Relaxed point defects in P2GeMg (I-42d)

Each is one defect in a periodic cell, named by the atoms that it adds and removes. Nearby atoms may have rearranged, and its site needn't be the most stable one. Unless it was free, the lattice is the bulk crystal's, which may come from another functional.

One P vacancy (Ge12Mg12P23, charge +3), loosely relaxed in r2SCAN:
47
Lattice="2.8832 -8.6497 -5.3055 2.8832 8.6497 -5.3055 8.6497 -2.8832 5.3055" pbc="T T T"
Ge 5.78 -2.928 -7.971
Mg 8.888 -0.225 -7.784
Ge 5.543 3.235 -7.65
P 4.283 -4.138 -6.639
P 7.162 -1.609 -6.636
P 4.311 1.648 -6.601
Mg 5.98 -5.526 -5.46
Ge 2.911 -2.806 -5.315
Ge 8.662 -2.829 -5.294
Mg 5.778 0.032 -5.294
Mg 11.523 -0.034 -5.338
Ge 8.65 2.816 -5.25
Mg 5.765 5.696 -5.249
P 4.171 -1.404 -3.978
P 9.916 -1.378 -3.985
P 13.152 -4.298 -3.936
P 7.413 -4.247 -3.928
P 7.345 1.445 -3.938
P 4.161 4.272 -3.941
Ge 8.667 -5.746 -2.658
Mg 5.796 -2.784 -2.664
Mg 11.49 -2.811 -2.68
Ge 2.876 0.026 -2.702
Mg 11.502 2.792 -2.711
Ge 8.628 5.682 -2.696
Ge 8.646 0.03 -2.634
Mg 5.75 2.845 -2.576
P 10.092 -10.315 -1.388
P 7.206 -7.016 -1.354
P 4.429 -4.497 -1.352
P 1.515 -1.358 -1.374
P 10.108 -4.478 -1.344
P 7.218 -1.23 -1.311
P 4.25 1.233 -1.255
P 10.087 1.282 -1.294
P 7.184 4.51 -1.304
Ge 11.286 5.343 -0.36
Mg 8.622 -2.899 -0.039
Ge 5.778 0.006 0.005
Mg 8.597 2.877 0.016
Ge 11.478 0.009 0.052
P 10.313 -7.248 1.24
P 7.056 -4.367 1.303
P 4.535 -1.506 1.267
P 10.216 -1.467 1.31
P 7.014 1.433 1.355
Mg 8.649 -0.007 2.62

One P vacancy (Ge12Mg12P23, charge -3), relaxed in r2SCAN:
47
Lattice="2.8832 -8.6497 -5.3055 2.8832 8.6497 -5.3055 8.6497 -2.8832 5.3055" pbc="T T T"
Ge 5.732 -2.919 -7.947
P 7.199 -1.507 -6.762
P 4.355 -4.247 -6.559
P 4.315 1.707 -6.646
Ge 8.633 -2.785 -5.37
Mg 5.725 0.059 -5.367
Mg 5.764 5.799 -5.256
Ge 3.162 -8.56 -5.19
Mg 5.61 -6.016 -5.077
P 7.302 -4.321 -4.127
P 13.188 -4.322 -3.987
P 4.175 -1.449 -4.039
P 9.935 -1.41 -3.976
P 7.375 1.46 -3.981
P 4.128 4.309 -3.971
Mg 5.493 -8.259 -2.965
Ge 3.27 -5.991 -2.663
Ge 8.574 -5.728 -2.716
Mg 5.747 -2.917 -2.672
Ge 2.86 -0.079 -2.681
Mg 11.634 2.71 -2.703
Mg 11.598 -2.868 -2.646
Ge 8.631 0.006 -2.645
Mg 5.736 2.887 -2.638
P 7.162 -7.027 -1.361
P 10.089 -4.524 -1.361
P 1.439 -1.375 -1.398
P 4.255 1.261 -1.356
P 7.176 -1.279 -1.313
P 10.049 1.281 -1.293
P 7.187 4.549 -1.346
P 10.124 -10.336 -1.236
P 4.36 -4.431 -1.21
Mg 8.694 -8.636 -0.032
Ge 11.529 -5.835 -0.004
Ge 5.827 -5.718 0.038
Mg 8.639 -2.922 0.001
Ge 5.678 -0.007 0.007
Ge 11.481 -0.043 0.027
Mg 8.637 2.948 0.013
P 10.446 -7.381 1.342
P 6.999 1.456 1.309
P 7.117 -4.378 1.402
P 10.189 -1.469 1.376
P 4.391 -1.327 1.43
Ge 5.789 -2.833 2.645
Mg 8.571 -0.019 2.713

One P vacancy (Ge12Mg12P23, charge +1), loosely relaxed in r2SCAN:
47
Lattice="2.8832 -8.6497 -5.3055 2.8832 8.6497 -5.3055 8.6497 -2.8832 5.3055" pbc="T T T"
Ge 5.746 -2.904 -7.966
Ge 5.541 3.149 -7.748
P 7.19 -1.605 -6.679
P 4.277 -4.166 -6.635
P 4.303 1.604 -6.626
Mg 5.843 -5.683 -5.403
Ge 8.662 -2.843 -5.329
Mg 5.78 -0.007 -5.316
Ge 8.634 2.832 -5.281
Mg 5.747 5.77 -5.27
Ge 3.156 -8.549 -5.119
P 7.37 -4.287 -3.995
P 13.226 -4.308 -4.002
P 4.16 -1.438 -3.997
P 9.929 -1.424 -3.987
P 7.354 1.422 -3.952
P 4.166 4.282 -3.94
Mg 5.672 -8.7 -2.844
Ge 8.631 -5.77 -2.694
Mg 11.549 -2.914 -2.726
Mg 5.777 -2.837 -2.673
Ge 2.871 -0.05 -2.642
Ge 8.656 -0.01 -2.645
Mg 5.757 2.852 -2.588
Mg 11.498 2.877 -2.622
Ge 8.71 5.731 -2.589
P 7.092 -7.053 -1.466
P 10.076 -4.505 -1.359
P 10.185 -10.316 -1.252
P 4.35 -4.493 -1.341
P 1.45 -1.311 -1.334
P 7.212 -1.269 -1.319
P 4.29 1.216 -1.276
P 10.087 1.253 -1.302
P 7.209 4.494 -1.303
Mg 8.582 -8.696 -0.143
Ge 11.528 -5.734 -0.016
Mg 8.652 -2.897 -0.011
Ge 5.785 -0.017 0.022
Ge 11.501 -0.001 0.05
Mg 8.681 2.91 0.026
P 10.225 -7.237 1.24
P 7.047 -4.354 1.302
P 4.543 -1.484 1.336
P 10.255 -1.476 1.342
P 7.045 1.448 1.323
Mg 8.614 -0.038 2.648

One P vacancy (Ge12Mg12P23, charge -1), loosely relaxed in r2SCAN:
47
Lattice="2.8832 -8.6497 -5.3055 2.8832 8.6497 -5.3055 8.6497 -2.8832 5.3055" pbc="T T T"
Ge 5.735 -2.928 -7.973
P 7.176 -1.595 -6.695
P 4.409 1.663 -6.733
P 4.288 -4.194 -6.616
Mg 5.74 0.029 -5.356
Ge 8.618 -2.85 -5.323
Ge 2.928 2.852 -5.349
Mg 5.74 5.806 -5.254
Mg 5.573 -5.834 -5.16
P 7.31 -4.319 -4.003
P 13.227 -4.318 -4.017
P 4.181 -1.446 -4.025
P 9.909 -1.438 -3.973
P 7.342 1.454 -3.968
P 4.157 4.295 -3.967
Mg 5.549 -8.513 -2.808
Ge 3.212 -5.837 -2.737
Ge 8.62 -5.747 -2.678
Mg 11.606 -2.881 -2.693
Ge 2.874 -0.075 -2.669
Ge 8.631 0.01 -2.655
Mg 11.564 2.77 -2.719
Mg 5.746 -2.86 -2.616
Mg 5.704 2.853 -2.584
Ge 8.668 5.776 -2.596
P 7.112 -7.015 -1.385
P 10.085 -4.484 -1.356
P 1.44 -1.389 -1.436
P 7.182 -1.238 -1.303
P 10.085 1.257 -1.319
P 7.181 4.5 -1.306
P 10.148 -10.329 -1.241
P 4.316 -4.39 -1.226
P 4.206 1.251 -1.227
Mg 8.65 -8.66 -0.058
Ge 11.499 -5.782 -0.007
Ge 5.737 -5.7 0.026
Mg 8.641 -2.882 0.006
Ge 5.731 0.009 0.046
Mg 8.682 2.915 0.012
Ge 0.318 0.041 0.077
P 10.344 -7.303 1.299
P 10.285 -1.462 1.312
P 7.038 1.461 1.333
P 7.055 -4.328 1.367
P 4.462 -1.391 1.406
Mg 8.611 -0.058 2.655

One P vacancy (Ge12Mg12P23, charge +2, atomic moments summing to 0.4 μB), loosely relaxed in r2SCAN:
47
Lattice="2.8832 -8.6497 -5.3055 2.8832 8.6497 -5.3055 8.6497 -2.8832 5.3055" pbc="T T T"
Ge 5.752 -2.907 -7.971
Mg 8.832 -0.206 -7.85
Ge 5.553 3.164 -7.719
P 4.282 -4.156 -6.634
P 7.167 -1.611 -6.641
P 4.305 1.622 -6.612
Mg 5.961 -5.564 -5.457
Ge 2.902 -2.829 -5.308
Ge 8.662 -2.849 -5.311
Mg 5.772 0.014 -5.297
Ge 8.636 2.825 -5.273
Mg 5.738 5.739 -5.299
P 13.154 -4.324 -3.977
P 4.161 -1.414 -3.971
P 9.925 -1.41 -3.988
P 4.155 4.296 -3.952
P 7.408 -4.266 -3.938
P 7.358 1.426 -3.947
Ge 8.668 -5.761 -2.663
Mg 11.519 -2.87 -2.692
Mg 5.785 -2.814 -2.659
Ge 2.864 -0.004 -2.659
Mg 11.485 2.848 -2.682
Ge 8.647 5.705 -2.665
Ge 8.659 0.005 -2.64
Mg 5.751 2.855 -2.613
P 7.175 -7.027 -1.382
P 1.453 -1.336 -1.376
P 10.101 -10.316 -1.348
P 4.383 -4.5 -1.35
P 10.095 -4.488 -1.332
P 7.216 -1.249 -1.316
P 4.279 1.238 -1.278
P 10.095 1.271 -1.307
P 7.187 4.493 -1.316
Mg 8.63 -8.687 -0.063
Ge 11.515 5.648 -0.085
Mg 8.637 -2.891 -0.014
Ge 5.781 0.004 0.005
Ge 11.491 0.004 0.045
Mg 8.628 2.88 0
P 10.27 -7.233 1.252
P 7.035 -4.356 1.292
P 4.529 -1.506 1.265
P 10.237 -1.462 1.333
P 7.032 1.437 1.339
Mg 8.628 -0.025 2.644

One P vacancy (Ge12Mg12P23, charge -2, atomic moments summing to 0.3 μB), relaxed in r2SCAN:
47
Lattice="2.8832 -8.6497 -5.3055 2.8832 8.6497 -5.3055 8.6497 -2.8832 5.3055" pbc="T T T"
Ge 5.734 -2.918 -7.951
P 7.195 -1.53 -6.746
P 4.344 1.68 -6.665
P 4.333 -4.23 -6.574
Ge 8.623 -2.805 -5.356
Mg 5.732 0.037 -5.356
Mg 5.753 5.803 -5.26
Ge 3.174 -8.58 -5.197
Mg 5.628 -5.948 -5.113
P 7.323 -4.308 -4.061
P 13.201 -4.325 -3.999
P 4.174 -1.457 -4.031
P 9.924 -1.428 -3.972
P 7.365 1.456 -3.982
P 4.14 4.308 -3.967
Mg 5.496 -8.331 -2.933
Ge 3.217 -5.947 -2.686
Ge 8.602 -5.739 -2.691
Mg 11.6 -2.878 -2.662
Ge 2.869 -0.079 -2.676
Ge 8.63 0.007 -2.653
Mg 11.595 2.754 -2.708
Mg 5.745 -2.895 -2.643
Mg 5.729 2.873 -2.626
P 7.14 -7.024 -1.368
P 10.094 -4.513 -1.351
P 1.437 -1.373 -1.411
P 7.183 -1.265 -1.313
P 4.255 1.25 -1.317
P 10.067 1.268 -1.31
P 7.181 4.526 -1.326
P 10.137 -10.335 -1.239
P 4.326 -4.42 -1.228
Mg 8.672 -8.651 -0.045
Ge 11.513 -5.825 0.004
Ge 5.78 -5.705 0.024
Mg 8.644 -2.903 0.002
Ge 5.714 -0.003 0.021
Ge 11.521 -0.031 0.004
Mg 8.657 2.93 0.009
P 10.385 -7.348 1.334
P 7.022 1.458 1.321
P 7.075 -4.339 1.38
P 10.233 -1.465 1.35
P 4.428 -1.358 1.411
Ge 5.78 -2.846 2.68
Mg 8.592 -0.035 2.69

One Mg vacancy (Ge12Mg11P24, charge -2), relaxed in r2SCAN:
47
Lattice="2.8832 -8.6497 -5.3055 2.8832 8.6497 -5.3055 8.6497 -2.8832 5.3055" pbc="T T T"
Ge 5.767 -0.006 -10.587
Ge 5.833 -2.865 -7.886
Ge 5.727 2.877 -7.888
Mg 8.556 -0.026 -7.839
P 4.311 -4.154 -6.629
P 4.465 1.56 -6.451
P 7.108 -1.557 -6.438
Ge 8.658 -2.891 -5.356
Mg 5.757 -5.776 -5.306
Ge 2.895 -2.868 -5.267
Mg 11.508 -0.013 -5.267
Ge 8.633 2.889 -5.295
P 7.332 1.324 -4.184
P 4.199 -1.32 -4.147
P 7.403 -4.338 -3.998
P 4.14 4.33 -3.977
P 4.141 -7.196 -3.945
P 13.161 -4.333 -3.934
P 9.939 -1.497 -3.931
Mg 5.746 -2.799 -2.796
Mg 5.795 2.786 -2.798
Ge 8.651 -5.775 -2.651
Ge 2.897 -0.042 -2.715
Ge 8.629 0.051 -2.727
Ge 8.646 5.758 -2.654
Mg 11.636 -2.845 -2.528
P 4.369 -4.447 -1.372
P 7.198 -1.256 -1.371
P 4.308 1.277 -1.36
P 7.209 4.437 -1.373
P 10.083 -10.261 -1.309
P 7.209 -7.032 -1.315
P 10.101 -4.506 -1.329
P 1.44 -1.267 -1.325
P 10.077 1.285 -1.345
Ge 11.56 -0.004 -0.058
Mg 2.889 -2.891 -0.002
Mg 8.658 -2.853 -0.047
Ge 5.741 -0.004 -0.03
Mg 8.668 2.89 0.013
P 10.256 -7.22 1.339
P 7.054 -4.29 1.306
P 10.264 -1.421 1.309
P 7.028 1.431 1.313
P 4.468 -1.417 1.362
Mg 8.644 -5.758 2.644
Mg 8.648 -0.003 2.649

One Mg vacancy (Ge12Mg11P24, charge -1, atomic moments summing to 0.5 μB), relaxed in r2SCAN:
47
Lattice="2.8832 -8.6497 -5.3055 2.8832 8.6497 -5.3055 8.6497 -2.8832 5.3055" pbc="T T T"
Ge 5.776 -0.002 -10.597
Ge 5.826 -2.861 -7.877
Ge 5.783 2.881 -7.888
Mg 8.57 -0.022 -7.838
P 4.316 -4.164 -6.632
P 4.397 1.581 -6.507
P 7.115 -1.557 -6.433
Mg 5.764 -5.775 -5.304
Ge 2.902 -2.887 -5.277
Ge 8.656 -2.904 -5.337
Mg 11.519 -0.013 -5.266
P 7.319 1.36 -4.179
P 4.2 -1.328 -4.149
P 7.402 -4.344 -3.988
P 4.146 4.337 -3.974
P 4.156 -7.206 -3.945
P 13.176 -4.342 -3.949
P 9.934 -1.492 -3.938
Mg 5.769 -2.802 -2.789
Mg 5.785 2.805 -2.767
Ge 8.649 -5.79 -2.653
Ge 2.899 -0.018 -2.718
Ge 8.613 0.028 -2.732
Ge 8.643 5.766 -2.65
Mg 11.602 -2.908 -2.562
P 4.38 -4.434 -1.359
P 7.191 -1.256 -1.364
P 4.309 1.28 -1.358
P 10.077 1.284 -1.375
P 7.205 4.448 -1.369
P 10.085 -10.261 -1.307
P 7.212 -7.037 -1.305
P 10.091 -4.527 -1.317
P 1.451 -1.263 -1.339
Ge 5.766 -5.752 0.008
Mg 2.89 -2.878 0
Mg 8.653 -2.86 -0.047
Ge 5.736 -0.002 -0.024
Ge 11.53 0.024 -0.03
Mg 8.665 2.885 0.005
P 7.05 -4.289 1.316
P 10.255 -1.421 1.304
P 7.03 1.43 1.307
P 10.27 -7.232 1.36
P 4.467 -1.415 1.366
Mg 8.654 -5.75 2.637
Mg 8.639 -0.005 2.648

One Ge vacancy (Ge11Mg12P24, charge -4), loosely relaxed in r2SCAN:
47
Lattice="2.8832 -8.6497 -5.3055 2.8832 8.6497 -5.3055 8.6497 -2.8832 5.3055" pbc="T T T"
Ge 5.615 -2.931 -8.015
P 7.202 -1.668 -6.73
P 4.326 1.646 -6.712
P 4.324 -4.275 -6.566
Mg 5.801 0.013 -5.454
Ge 8.635 -2.889 -5.357
Ge 2.902 -2.915 -5.322
Mg 5.714 -5.893 -5.185
P 3.963 -7.229 -4.066
P 13.309 -4.357 -4.135
P 4.252 -1.44 -4.088
P 7.4 -4.35 -3.985
P 9.924 -1.444 -4.007
P 7.4 1.436 -4.022
P 4.117 4.288 -3.988
Mg 11.697 -2.955 -2.862
Mg 5.625 -8.546 -2.789
Ge 2.998 -5.733 -2.694
Mg 5.769 -2.892 -2.667
Ge 8.667 -0.016 -2.659
Mg 5.769 2.883 -2.69
Ge 8.68 -5.777 -2.632
Ge 2.918 -0.141 -2.618
P 10.146 -4.45 -1.357
P 4.36 1.278 -1.351
P 7.204 4.485 -1.352
P 7.185 -7.029 -1.328
P 7.221 -1.288 -1.308
P 10.092 1.293 -1.341
P 4.305 -4.388 -1.24
P 1.415 -1.053 -1.224
P 10.063 -10.4 -1.134
Mg 8.702 -8.648 -0.055
Mg 2.739 -2.778 -0.062
Ge 5.787 -5.692 0
Ge 5.743 -0.003 0.012
Ge 11.515 -0.045 -0.021
Mg 8.682 -2.903 0.056
Mg 8.69 2.917 0.084
P 4.407 -1.414 1.287
P 10.242 -7.136 1.38
P 7.005 -4.274 1.4
P 10.302 -1.476 1.38
P 7.069 1.399 1.362
Ge 5.749 -2.711 2.728
Mg 8.729 -5.59 2.796
Mg 8.571 -0.186 2.832

One Ge vacancy (Ge11Mg12P24, charge -3, atomic moments summing to 0.5 μB), loosely relaxed in r2SCAN:
47
Lattice="2.8832 -8.6497 -5.3055 2.8832 8.6497 -5.3055 8.6497 -2.8832 5.3055" pbc="T T T"
Ge 5.619 -2.887 -8.026
P 7.211 -1.66 -6.731
P 4.337 1.665 -6.71
P 4.35 -4.235 -6.569
Mg 5.795 0.011 -5.45
Ge 2.907 -2.919 -5.301
Ge 8.635 -2.888 -5.343
Mg 5.709 -5.886 -5.185
P 3.953 -7.227 -4.08
P 13.246 -4.328 -4.114
P 4.255 -1.444 -4.07
P 7.392 -4.364 -3.991
P 9.931 -1.464 -3.98
P 7.373 1.433 -4.014
P 4.122 4.331 -3.987
Mg 5.62 -8.531 -2.773
Mg 11.661 -2.973 -2.773
Ge 3.013 -5.732 -2.693
Mg 5.774 -2.906 -2.658
Ge 2.911 -0.124 -2.651
Ge 8.663 -0.005 -2.665
Mg 5.751 2.89 -2.683
Ge 8.677 -5.789 -2.638
P 7.19 -7.041 -1.318
P 10.126 -4.49 -1.325
P 7.218 -1.277 -1.312
P 1.361 -1.026 -1.277
P 4.342 1.264 -1.347
P 10.087 1.292 -1.337
P 7.208 4.473 -1.33
P 10.099 -10.353 -1.249
P 4.297 -4.397 -1.222
Mg 2.727 -2.748 -0.053
Mg 8.696 -8.661 0.02
Ge 5.774 -5.717 0.011
Mg 8.678 -2.897 0.039
Ge 5.744 -0.006 0.017
Ge 11.54 -0.014 -0.029
Mg 8.686 2.897 0.103
P 10.324 -1.473 1.334
P 4.418 -1.41 1.324
P 10.253 -7.16 1.381
P 7.03 -4.3 1.378
P 7.072 1.381 1.371
Ge 5.751 -2.811 2.683
Mg 8.723 -5.636 2.767
Mg 8.679 -0.134 2.76

One interstitial P atom (Ge12Mg12P25, charge +1), loosely relaxed in r2SCAN:
49
Lattice="2.8832 -8.6497 -5.3055 2.8832 8.6497 -5.3055 8.6497 -2.8832 5.3055" pbc="T T T"
Ge 5.76 -0.068 -10.512
P 6.636 1.06 -8.549
Ge 5.69 -2.917 -7.924
Mg 8.856 -0.594 -7.877
Ge 5.531 3.01 -7.913
P 4.235 -4.169 -6.596
P 4.16 1.723 -6.554
P 7.144 -1.702 -6.546
Mg 6.058 -5.517 -5.544
Mg 5.722 0.087 -5.448
Ge 8.761 -2.838 -5.308
Ge 8.519 2.963 -5.331
Mg 5.724 5.729 -5.257
P 7.479 -4.197 -4.011
P 4.124 -1.379 -4.045
P 9.977 -1.308 -4.049
P 7.322 1.461 -4.049
P 13.064 -4.368 -3.943
P 4.065 4.313 -3.936
P 5.8 -6.978 -3.526
Ge 8.69 -5.704 -2.755
Mg 5.732 -2.836 -2.742
Mg 11.504 -2.805 -2.682
Ge 2.842 0.001 -2.674
Ge 8.625 0.049 -2.714
Mg 5.761 2.887 -2.709
Mg 11.528 2.866 -2.578
P 6.931 -6.895 -1.618
P 10.071 -4.476 -1.373
P 4.235 -4.407 -1.4
P 7.198 -1.249 -1.404
P 4.349 1.244 -1.414
P 7.222 4.495 -1.377
P 10.113 -10.314 -1.261
P 1.461 -1.264 -1.263
P 10.005 1.303 -1.313
Mg 8.575 -8.593 -0.215
Mg 8.606 -2.869 -0.064
Ge 5.76 -0.014 -0.05
Ge 11.488 -5.714 -0.005
Mg 8.573 2.874 0.015
Ge 11.366 0.031 0.074
P 10.124 -7.15 1.215
P 7.118 -4.427 1.264
P 4.674 -1.636 1.25
P 7.008 1.395 1.335
P 10.148 -1.462 1.366
Ge 5.915 -3.004 2.639
Mg 8.595 -0.032 2.696

One interstitial P atom (Ge12Mg12P25, charge +3), relaxed in r2SCAN:
49
Lattice="2.8832 -8.6497 -5.3055 2.8832 8.6497 -5.3055 8.6497 -2.8832 5.3055" pbc="T T T"
Ge 5.721 -2.833 -7.936
Mg 8.924 -0.416 -7.725
P 4.17 -4.067 -6.755
P 4.352 1.676 -6.651
P 7.143 -1.595 -6.567
Mg 5.935 -5.289 -5.578
Ge 8.752 -2.738 -5.317
Mg 5.737 0.065 -5.299
Ge 2.872 2.842 -5.266
Mg 11.844 -0.312 -5.23
Ge 8.384 3.029 -5.244
Mg 5.571 5.902 -5.014
P 5.027 -8.101 -4.614
P 7.457 -4.112 -4.058
P 4.12 -1.423 -4.063
P 9.924 -1.247 -3.995
P 13.235 -4.197 -3.947
P 7.271 1.48 -3.888
P 4.064 4.255 -3.812
P 4.962 -6.289 -3.384
Ge 8.545 -5.67 -2.769
Mg 11.411 2.544 -2.799
Mg 5.676 -2.865 -2.707
Mg 11.502 -2.793 -2.68
Ge 2.68 -0.2 -2.738
Ge 8.607 0.084 -2.576
Mg 5.834 3.034 -2.551
Ge 8.823 5.559 -2.638
Ge 2.89 -5.494 -2.433
P 6.525 -6.69 -1.825
P 1.347 -1.663 -1.558
P 9.982 -4.457 -1.407
P 7.081 -1.23 -1.391
P 10.027 1.279 -1.171
P 7.299 4.522 -1.21
P 4.168 -4.144 -1.097
P 3.728 0.947 -0.891
Ge 11.457 -5.687 -0.081
Mg 8.536 -2.861 -0.084
Ge 5.705 -0.097 0.094
Mg 8.659 2.919 0.188
P 10.347 -7.27 1.213
P 7.113 -4.488 1.246
P 10.207 -1.512 1.273
P 6.902 1.441 1.347
P 4.665 -1.648 1.447
Mg 8.633 -0.004 2.524
P 7.393 -1.74 3.872
Ge 8.757 -3.158 5.053

One interstitial P atom (Ge12Mg12P25, charge -1), loosely relaxed in r2SCAN:
49
Lattice="2.8832 -8.6497 -5.3055 2.8832 8.6497 -5.3055 8.6497 -2.8832 5.3055" pbc="T T T"
Mg 8.607 -0.025 -7.909
Ge 5.732 2.848 -7.939
Ge 5.77 -2.656 -7.751
P 4.272 1.378 -6.859
P 4.302 -4.051 -6.56
P 7.197 -1.471 -6.384
P 3.562 4.608 -5.42
Ge 2.875 -8.616 -5.283
Mg 5.733 -5.753 -5.325
Ge 8.628 -2.929 -5.289
Ge 8.651 2.887 -5.273
Mg 11.495 -0.012 -5.227
Mg 5.611 0.057 -5.225
P 4.165 -7.199 -3.96
P 7.339 -4.355 -3.967
P 13.147 -4.355 -4.012
P 9.811 -1.46 -3.986
P 7.228 1.516 -4.034
P 4.06 -1.426 -3.931
P 4.461 4.765 -3.532
Mg 11.408 -3.025 -2.817
Ge 8.37 -0.098 -2.806
Mg 5.666 -2.936 -2.698
Ge 2.845 0.089 -2.656
Ge 8.615 -5.798 -2.645
Mg 5.847 2.95 -2.531
Mg 11.528 2.818 -2.417
P 9.847 1.056 -1.554
P 10.099 -10.207 -1.302
P 7.195 -7.06 -1.288
P 4.316 -4.542 -1.302
P 10.021 -4.508 -1.305
P 7.066 -1.348 -1.342
P 1.457 -1.168 -1.317
P 4.337 1.315 -1.331
P 7.321 4.508 -1.209
Ge 11.329 -0.304 -0.404
Mg 2.974 -2.802 -0.056
Mg 8.584 -2.888 0.027
Ge 5.751 0.015 0.013
Mg 8.795 2.752 -0.027
Ge 11.436 -5.764 0.065
P 10.21 -1.402 1.299
P 7.051 1.467 1.313
P 10.2 -7.205 1.413
P 7.065 -4.368 1.424
P 4.507 -1.404 1.366
Ge 5.784 -2.862 2.681
Mg 8.671 0.079 2.677

One interstitial P atom (Ge12Mg12P25, charge -3), loosely relaxed in r2SCAN:
49
Lattice="2.8832 -8.6497 -5.3055 2.8832 8.6497 -5.3055 8.6497 -2.8832 5.3055" pbc="T T T"
Ge 5.759 -2.716 -7.904
P 4.227 1.93 -6.91
P 4.226 -3.96 -6.711
P 7.131 -1.409 -6.565
Mg 5.697 -5.826 -5.865
Mg 5.46 0.308 -5.459
Ge 8.576 -2.811 -5.373
Mg 11.526 0.011 -5.291
Mg 5.744 5.438 -5.065
Ge 3.334 2.293 -4.481
P 4.344 -7.188 -4.202
P 7.243 -4.358 -4.208
P 7.192 1.605 -4.161
P 4.135 -1.405 -4.1
P 13.127 -4.252 -3.978
P 9.776 -1.351 -4.039
P 4.189 4.257 -3.483
Ge 2.977 -5.819 -2.877
Mg 5.718 -2.891 -2.83
Ge 8.362 0.083 -2.849
Mg 5.787 -8.614 -2.689
Ge 8.538 -5.635 -2.722
Mg 11.514 -2.705 -2.737
Mg 11.544 2.808 -2.705
Ge 8.713 5.711 -2.587
Ge 2.963 -0.42 -2.353
Mg 5.874 2.807 -2.394
P 9.774 1.39 -1.601
P 4.323 -4.466 -1.438
P 10.006 -4.297 -1.396
P 7.127 -1.329 -1.404
P 10.127 -10.24 -1.317
P 7.211 -6.966 -1.336
P 4.421 1.026 -1.267
P 7.281 4.514 -1.182
P 1.427 -1.611 -1.079
Ge 11.426 -5.634 -0.102
Ge 5.778 -5.659 -0.045
Ge 0.054 -0.022 -0.027
P 9.899 0.001 0.039
Mg 8.879 -2.46 0.108
Ge 5.801 -0.121 0.103
Mg 8.675 2.821 0.113
P 10.306 -7.167 1.212
P 7.143 -4.23 1.272
P 4.491 -1.556 1.414
P 6.956 1.485 1.388
P 10.301 -1.655 2.236
Mg 8.65 0.124 2.575

One interstitial P atom (Ge12Mg12P25, charge +2, atomic moments summing to 0.5 μB), loosely relaxed in r2SCAN:
49
Lattice="2.8832 -8.6497 -5.3055 2.8832 8.6497 -5.3055 8.6497 -2.8832 5.3055" pbc="T T T"
Ge 5.664 -2.891 -7.963
Ge 5.575 2.994 -7.844
Mg 8.887 -0.598 -7.738
P 4.219 -4.149 -6.639
P 4.182 1.679 -6.558
P 7.068 -1.672 -6.543
Mg 6.072 -5.484 -5.666
Ge 8.69 -2.835 -5.314
Mg 5.676 0.062 -5.325
Ge 8.496 2.953 -5.292
Ge 2.877 8.592 -5.293
Mg 5.687 5.757 -5.233
P 13.078 -4.311 -3.971
P 7.44 -4.226 -3.983
P 4.112 -1.426 -4.005
P 9.929 -1.331 -4.045
P 7.323 1.444 -4.017
P 4.063 4.315 -3.928
P 5.939 -7.004 -3.597
P 3.878 -7.511 -3.427
Ge 8.722 -5.713 -2.748
Mg 5.724 -2.846 -2.692
Mg 11.485 -2.815 -2.684
Ge 2.84 -0.005 -2.689
Ge 8.623 0.042 -2.68
Mg 5.766 2.897 -2.71
Mg 11.53 2.84 -2.596
P 6.923 -6.872 -1.616
P 7.198 -1.259 -1.38
P 4.354 1.23 -1.435
P 7.185 4.517 -1.373
P 10.104 -10.291 -1.312
P 10.066 -4.482 -1.346
P 4.23 -4.403 -1.339
P 1.455 -1.27 -1.302
P 10.02 1.295 -1.305
Mg 8.605 -8.624 -0.153
Ge 5.758 -0.008 -0.052
Ge 11.495 -5.735 0.002
Mg 8.595 -2.881 -0.041
Mg 8.583 2.907 -0.011
Ge 11.392 0.023 0.065
P 10.176 -7.199 1.247
P 7.096 -4.43 1.284
P 4.635 -1.596 1.259
P 10.167 -1.472 1.342
P 7.019 1.411 1.306
Ge 5.874 -2.989 2.629
Mg 8.605 -0.027 2.644

One interstitial P atom (Ge12Mg12P25, charge -2, atomic moments summing to 0.4 μB), relaxed in r2SCAN:
49
Lattice="2.8832 -8.6497 -5.3055 2.8832 8.6497 -5.3055 8.6497 -2.8832 5.3055" pbc="T T T"
Ge 5.768 -2.81 -7.932
P 4.22 1.756 -6.785
P 4.278 -4.051 -6.662
P 7.189 -1.52 -6.624
Mg 5.741 -5.772 -5.518
Mg 5.573 0.096 -5.504
Ge 8.62 -2.837 -5.358
Mg 5.78 5.563 -5.09
Ge 3.222 2.47 -4.71
P 7.134 1.564 -4.196
P 4.25 -7.195 -4.07
P 7.314 -4.32 -4.096
P 13.131 -4.281 -3.958
P 4.186 -1.459 -4.042
P 9.804 -1.344 -4.048
P 4.248 4.249 -3.611
Ge 8.354 0.095 -2.897
Ge 2.892 -5.79 -2.768
Mg 5.79 -8.613 -2.67
Ge 8.567 -5.671 -2.666
Mg 5.736 -2.915 -2.748
Mg 11.458 -2.773 -2.74
Ge 8.714 5.724 -2.608
Ge 2.988 -0.352 -2.377
Mg 5.871 2.8 -2.4
P 9.701 1.507 -1.697
P 4.284 -4.466 -1.4
P 10.037 -4.368 -1.357
P 7.111 -1.266 -1.421
P 10.159 -10.246 -1.343
P 7.18 -6.964 -1.315
P 4.364 1.111 -1.212
P 7.291 4.509 -1.198
P 1.436 -1.533 -1.108
Ge 11.475 -5.687 -0.053
Mg 8.649 -8.636 -0.041
Ge 5.732 -5.676 -0.025
Mg 8.836 -2.49 -0.007
Ge 0.036 -0.018 0
P 9.785 0.205 -0.008
Ge 5.8 -0.063 0.105
Mg 8.654 2.833 0.137
P 7.103 -4.212 1.225
P 10.263 -7.176 1.255
P 4.51 -1.503 1.418
P 6.978 1.472 1.441
P 10.361 -1.73 1.905
Mg 8.742 0.069 2.542
Mg 8.649 -5.745 2.573
